Relaxed structures: Ni2In3 with Zn on 4 of 8 Ni sites and Bi on 5 of 12 In sites

The cell and atoms relaxed within their starting symmetry. The learned potential PET-MAD chose the sites of any additives.

The crystal (Bi5In7Ni4Zn4), relaxed in r2SCAN:
20
Lattice="6.9671 -0.5773 -0.2646 2.2426 6.6289 -1.4892 2.3178 0.2873 9.0729" pbc="T T T"
Ni 5.443 1.416 -0.367
In 2.252 4.739 -0.308
Zn 7.621 2.227 0.623
Bi 5.025 3.898 0.731
Bi 3.02 0.836 0.958
In 6.027 0.247 1.883
Zn 8.141 4.556 1.913
Zn 6.068 6.241 2.142
Bi 7.501 2.313 3.656
Bi 3.647 5.75 3.7
In 6.503 4.946 4.765
Zn 5.9 0.272 5.001
Bi 3.456 2.231 5.11
Ni 8.024 1.04 6.064
Ni 4.275 4.674 6.189
In 9.006 6.102 6.209
In 5.96 2.677 6.986
In 8.96 3.362 7.09
Ni 6.763 5.337 7.344
In 2.841 0.668 8.037
